Relaxed crystal structures

Na2BaSi4 (Ima2), relaxed in r2SCAN:
{"group": "Ima2", "cell": {"a": 9.521, "b": 18.062, "c": 8.566}, "sites": [["Na", "4a", 0, 0, 0], ["Na", "4b", 0.25, 0.1243, 0.1659], ["Na", "8c", 0.0331, 0.226, 0.5021], ["Ba", "4a", 0, 0, 0.4995], ["Ba", "4b", 0.25, 0.6669, 0.3312], ["Si", "4b", 0.25, 0.0273, 0.7777], ["Si", "4b", 0.25, 0.1187, 0.5752], ["Si", "4b", 0.25, 0.5468, 0.7246], ["Si", "4b", 0.25, 0.635, 0.9376], ["Si", "8c", 0.1214, 0.6596, 0.7043], ["Si", "8c", 0.1222, 0.1405, 0.8106]]}

BaRh2Si9 (C2/c), relaxed in PBEsol:
{"group": "C2/c", "cell": {"a": 6.192, "b": 21.318, "c": 6.206, "beta": 90.32}, "sites": [["Ba", "4e", 0, 0.1868, 0.25], ["Rh", "4e", 0, 0.5689, 0.25], ["Rh", "4e", 0, 0.9322, 0.25], ["Si", "4e", 0, 0.7505, 0.25], ["Si", "8f", 0.0003, 0.3402, 0.5255], ["Si", "8f", 0.1284, 0.0447, 0.1111], ["Si", "8f", 0.1294, 0.4552, 0.3894], ["Si", "8f", 0.226, 0.1586, 0.753]]}
